Relaxed structures: Pmn21 AgCu2PS4(110) on F-43m ScPdSb(100)

2 cells of AgCu2PS4(110) on 6 of ScPdSb(100), with [001] along [001]; the film is strained by +2.9% and −3.4% in the plane and +0.6% along its normal. The learned potential PET-MAD placed the film on the substrate, for up to three pairs of terminations. DFT then relaxed up to 6 Å on each side of the interface, with the rest of the substrate held and the rest of the film rigid, and the same atoms of each slab alone.

The interface (16 Ag, 32 Cu, 16 P, 42 Pd, 64 S, 42 Sb and 42 Sc atoms), relaxed in r2SCAN+rVV10:
254
Lattice="4.4745 4.4745 0 -13.4235 13.4235 0 0 0 56" pbc="T T F"
Pd -2.234 4.467 7.535
Pd -6.708 8.941 7.535
Pd -11.183 13.416 7.535
Sb 2.239 2.369 8.646
Sb 2.238 6.57 8.65
Sb -2.235 6.844 8.646
Sb -2.236 11.044 8.65
Sb -6.71 11.318 8.646
Sb -6.711 15.519 8.65
Sc 0.072 4.474 8.806
Sc 4.404 4.475 8.803
Sc -4.403 8.949 8.806
Sc -0.071 8.95 8.803
Sc -8.877 13.424 8.806
Sc -4.545 13.424 8.803
Pd 0.001 2.236 10.333
Pd -4.473 6.71 10.333
Pd 0 6.711 10.333
Pd -8.948 11.185 10.333
Pd -4.475 11.185 10.333
Pd -8.949 15.66 10.333
Sb 0.001 -0.001 11.9
Sc 2.238 2.242 11.869
Sb -4.474 4.473 11.9
Sb -0.002 4.473 11.901
Sc -2.237 6.716 11.869
Sc 2.238 6.709 11.869
Sb -8.948 8.948 11.9
Sb -4.476 8.948 11.901
Sc -6.711 11.191 11.869
Sc -2.236 11.184 11.869
Sb -8.951 13.422 11.901
Sc -6.711 15.658 11.869
Pd -2.237 4.474 13.456
Pd 2.237 4.475 13.456
Pd -6.712 8.949 13.456
Pd -2.237 8.949 13.456
Pd -11.186 13.424 13.456
Pd -6.712 13.424 13.456
Sc 0 0 15.038
Sb -2.237 2.237 15.038
Sb 2.237 2.237 15.038
Sc -4.474 4.474 15.038
Sc 0 4.474 15.038
Sb -6.712 6.712 15.038
Sb -2.237 6.712 15.038
Sc -8.949 8.949 15.038
Sc -4.475 8.949 15.038
Sb -11.186 11.186 15.038
Sb -6.712 11.186 15.038
Sc -8.949 13.424 15.038
Pd 0 2.237 16.62
Pd -4.474 6.712 16.62
Pd 0 6.712 16.62
Pd -8.949 11.186 16.62
Pd -4.475 11.186 16.62
Pd -8.949 15.661 16.62
Sb 0 0 18.202
Sc -2.237 2.237 18.202
Sc 2.237 2.237 18.202
Sb -4.474 4.474 18.202
Sb 0 4.474 18.202
Sc -6.712 6.712 18.202
Sc -2.237 6.712 18.202
Sb -8.949 8.949 18.202
Sb -4.475 8.949 18.202
Sc -11.186 11.186 18.202
Sc -6.712 11.186 18.202
Sb -8.949 13.424 18.202
Pd -2.237 4.474 19.784
Pd 2.237 4.475 19.784
Pd -6.712 8.949 19.784
Pd -2.237 8.949 19.784
Pd -11.186 13.424 19.784
Pd -6.712 13.424 19.784
Sc 0 0 21.366
Sb -2.237 2.237 21.366
Sb 2.237 2.237 21.366
Sc -4.474 4.474 21.366
Sc 0 4.474 21.366
Sb -6.712 6.712 21.366
Sb -2.237 6.712 21.366
Sc -8.949 8.949 21.366
Sc -4.475 8.949 21.366
Sb -11.186 11.186 21.366
Sb -6.712 11.186 21.366
Sc -8.949 13.424 21.366
Pd 0 2.237 22.948
Pd -4.474 6.712 22.948
Pd 0 6.712 22.948
Pd -8.949 11.186 22.948
Pd -4.475 11.186 22.948
Pd -8.949 15.661 22.948
Sc 2.227 2.24 24.475
Sb -0.078 4.443 24.53
Sb 4.45 4.466 24.493
Sc -2.275 6.687 24.515
Sc 2.195 6.654 24.505
Sb -0.057 8.93 24.536
Sc -11.151 11.2 24.492
Sb -8.88 13.438 24.502
Sc -6.702 6.75 24.584
Sb -8.872 8.972 24.553
Sb -4.47 8.967 24.554
Sc -6.682 11.215 24.557
Pd -11.159 13.487 25.946
Pd 2.155 4.425 26.049
Pd -2.321 4.348 26.086
Pd -2.262 8.991 26.145
Pd -6.607 13.438 26.071
Pd -6.657 8.986 26.184
Sb -2.303 6.626 27.522
Sb -11.103 11.29 27.543
Sc -8.829 13.738 27.641
Sc -8.948 17.697 27.563
Sc -0.108 4.431 27.747
Sb 2.138 6.552 27.675
Sb -11.152 15.608 27.677
Sc -0.092 8.821 27.814
Sc -4.439 9.029 27.813
Sb -2.294 11.237 27.804
Sb -6.535 11.302 27.768
Sc -8.85 8.996 27.919
Pd 0.06 1.971 29.083
Pd -8.9 11.499 29.063
Pd -4.494 6.705 29.195
Ag -11.193 13.3 29.478
Ag -2.228 5.492 30.06
Cu 1.2 6.34 30.131
Cu -6.396 12.519 30.074
S -0.726 7.617 30.177
S -8.225 13.848 30.192
S -1.426 3.254 30.54
S -9.052 9.611 30.599
S -3.368 9.517 31.093
S -10.148 16.357 31.284
Cu -11.771 14.797 31.436
S -4.41 5.85 31.644
Cu -4.862 8.009 31.663
P -1.45 8.832 31.66
P -8.392 15.38 31.659
S -11.39 12.389 31.824
S -6.175 11.316 31.976
S 0.866 5.06 32.086
P -7.716 9.931 32.214
P -0.584 3.585 32.415
S -6.868 8.092 32.64
Cu -4.046 10.938 32.787
S 0.04 1.668 32.907
Cu 2.912 4.523 32.899
S -1.538 7.785 33.447
Cu -3.121 6.15 33.49
Cu -9.845 12.542 33.495
S -8.412 14.326 33.456
S -1.973 4.161 33.838
Ag -6.131 13.146 33.766
S -8.862 10.51 33.852
Ag 0.816 6.778 33.983
Ag -5.606 8.414 34.811
S 2.999 3.5 34.93
S -3.811 10.144 34.929
Ag 1.311 1.735 35.079
Cu -8.477 15.774 35.23
S -4.541 6.106 35.326
Cu -1.815 9.136 35.278
S -11.253 12.817 35.326
Cu -1.074 3.887 35.888
Cu -7.786 10.599 35.888
S 0.555 5.484 36.157
S -6.157 12.196 36.157
P 2.449 4.721 36.504
P -4.263 11.433 36.504
S -0.637 1.775 36.682
S -7.349 8.487 36.682
S -1.937 7.55 36.928
S -8.649 14.262 36.928
P -3.49 6.185 37.111
P -10.201 12.897 37.111
S -2.728 4.293 37.454
S -9.44 11.005 37.454
Cu 0.158 7.147 37.737
Cu -6.554 13.859 37.737
S 2.347 3.676 38.294
S -4.365 10.388 38.294
Cu 0.881 1.933 38.377
Cu -5.831 8.645 38.377
S -4.761 6.662 38.676
Ag -2.047 9.342 38.735
S -11.473 13.374 38.676
Ag -8.759 16.054 38.735
Ag -1.57 4.421 39.712
Ag -8.282 11.133 39.712
S 0.23 6.165 39.793
S -6.482 12.877 39.793
Cu 2.201 5.102 40.1
Cu -4.511 11.814 40.1
S -0.542 2.106 40.175
S -7.254 8.818 40.175
Cu -3.787 6.599 40.738
Cu -10.499 13.311 40.738
S -2.158 8.197 41.006
S -8.87 14.909 41.006
P -0.264 7.434 41.354
P -6.976 14.145 41.354
S -3.35 4.488 41.532
S -10.062 11.199 41.532
S 2.062 3.551 41.778
S -4.65 10.262 41.778
P 0.509 2.186 41.96
P -6.202 8.898 41.96
S -5.44 7.006 42.303
S -12.152 13.718 42.303
Cu -2.555 9.86 42.586
Cu -9.267 16.572 42.586
S -0.366 6.389 43.143
S -7.077 13.101 43.143
Cu -1.831 4.646 43.227
Cu -8.543 11.358 43.227
S -0.765 2.68 43.506
Ag 1.956 5.395 43.522
S -7.477 9.392 43.506
Ag -4.756 12.107 43.522
Ag -4.321 7.147 44.604
S -2.405 8.82 44.603
Ag -11.033 13.859 44.604
S -9.117 15.531 44.603
Cu -0.403 7.739 45.047
Cu -7.114 14.451 45.047
S -3.205 4.843 45.068
S -9.916 11.554 45.068
Cu 0.134 2.509 45.546
Cu -6.577 9.22 45.546
S 1.826 4.055 45.675
S -4.886 10.766 45.675
P -3.01 10.051 46.166
P -9.722 16.763 46.166
Cu 1.566 6.075 46.508
S -6.18 7.179 46.464
Cu -5.145 12.787 46.508
S -12.892 13.891 46.464
S -0.614 6.325 46.847
S -7.326 13.037 46.847
P -2.116 4.872 46.87
P -8.828 11.584 46.87
S -1.358 3 47.217
S -8.07 9.712 47.217
Cu -4.235 7.079 47.471
Cu -10.947 13.791 47.471
S -3.251 9.042 47.933
S -9.962 15.753 47.933
Ag -0.819 8.613 47.976
Ag -7.531 15.325 47.976
S -3.265 5.353 48.506
S -9.977 12.065 48.506

The strained slab of Pmn21 AgCu2PS4(110) alone (16 Ag, 32 Cu, 16 P and 64 S atoms), relaxed in r2SCAN+rVV10:
128
Lattice="4.4745 4.4745 0 -13.4235 13.4235 0 0 0 32" pbc="T T F"
S -1.098 7.611 6.742
S -7.81 14.323 6.742
Ag -2.354 5.606 7.234
Ag -9.066 12.318 7.236
S -1.876 3.189 7.284
S -8.587 9.9 7.285
Cu 0.66 6.653 7.747
Cu -6.051 13.365 7.748
S -3.464 9.532 8.045
S -10.176 16.244 8.045
S -4.6 5.774 8.412
P -1.602 8.749 8.381
S -11.313 12.486 8.412
P -8.314 15.46 8.381
Cu -4.871 7.954 8.677
Cu -11.584 14.666 8.675
S 0.723 4.721 8.783
S -5.988 11.433 8.783
P -0.886 3.412 9.066
P -7.597 10.124 9.066
S -0.164 1.533 9.538
S -6.875 8.244 9.538
Cu 2.775 4.336 9.699
Cu -3.936 11.047 9.699
Cu -3.203 6.025 10.197
S -1.612 7.661 10.179
Cu -9.915 12.736 10.197
S -8.324 14.372 10.179
S -2.12 4.005 10.629
Ag 0.702 6.56 10.624
S -8.831 10.716 10.629
Ag -6.01 13.272 10.624
Ag 1.173 1.688 11.676
S 2.945 3.409 11.738
Ag -5.539 8.399 11.676
S -3.767 10.12 11.739
Cu -1.774 9.044 11.995
Cu -8.485 15.756 11.995
S -4.555 6.082 12.096
S -11.267 12.794 12.096
Cu -1.088 3.863 12.659
Cu -7.8 10.575 12.659
S 0.541 5.461 12.927
S -6.171 12.172 12.927
P 2.435 4.697 13.275
P -4.277 11.409 13.275
S -0.651 1.751 13.453
S -7.363 8.463 13.453
S -1.951 7.526 13.698
S -8.663 14.238 13.698
P -3.504 6.162 13.881
P -10.215 12.874 13.881
S -2.742 4.27 14.224
S -9.454 10.981 14.224
Cu 0.144 7.124 14.507
Cu -6.568 13.835 14.507
Cu 0.867 1.91 15.148
S 2.333 3.653 15.064
Cu -5.845 8.621 15.148
S -4.379 10.364 15.064
S -4.775 6.639 15.446
S -11.487 13.351 15.446
Ag -2.061 9.319 15.506
Ag -8.773 16.03 15.506
Ag -1.584 4.398 16.483
Ag -8.296 11.11 16.483
S 0.216 6.142 16.563
S -6.495 12.854 16.563
S -0.556 2.083 16.946
Cu 2.187 5.078 16.871
S -7.268 8.795 16.946
Cu -4.525 11.79 16.871
Cu -3.801 6.576 17.509
Cu -10.513 13.288 17.509
S -2.172 8.173 17.777
S -8.883 14.885 17.777
P -0.278 7.41 18.125
P -6.99 14.122 18.125
S -3.364 4.464 18.303
S -10.075 11.176 18.303
S 2.048 3.527 18.548
S -4.664 10.239 18.548
P 0.495 2.163 18.731
P -6.216 8.874 18.731
S -5.454 6.982 19.074
S -12.166 13.694 19.074
Cu -2.569 9.836 19.357
Cu -9.281 16.548 19.357
S -0.38 6.365 19.914
S -7.091 13.077 19.914
Cu -1.845 4.622 19.998
Cu -8.557 11.334 19.998
S -0.779 2.656 20.277
Ag 1.942 5.372 20.292
S -7.491 9.368 20.277
Ag -4.77 12.084 20.292
Ag -4.335 7.124 21.375
S -2.42 8.796 21.374
Ag -11.047 13.835 21.375
S -9.131 15.508 21.374
S -3.219 4.819 21.838
Cu -0.417 7.715 21.818
S -9.93 11.531 21.838
Cu -7.128 14.427 21.818
Cu 0.12 2.485 22.317
Cu -6.591 9.197 22.317
S 1.812 4.031 22.446
S -4.9 10.743 22.446
P -3.024 10.028 22.936
P -9.736 16.739 22.936
S -6.194 7.156 23.235
S -12.906 13.867 23.235
Cu 1.552 6.052 23.279
Cu -5.159 12.764 23.279
P -2.13 4.848 23.64
S -0.628 6.301 23.618
P -8.842 11.56 23.64
S -7.34 13.013 23.618
S -1.372 2.977 23.987
S -8.084 9.688 23.987
Cu -4.249 7.055 24.242
Cu -10.961 13.767 24.242
Ag -0.833 8.59 24.746
S -3.265 9.018 24.704
Ag -7.545 15.301 24.746
S -9.976 15.73 24.704
S -3.279 5.329 25.277
S -9.991 12.041 25.277
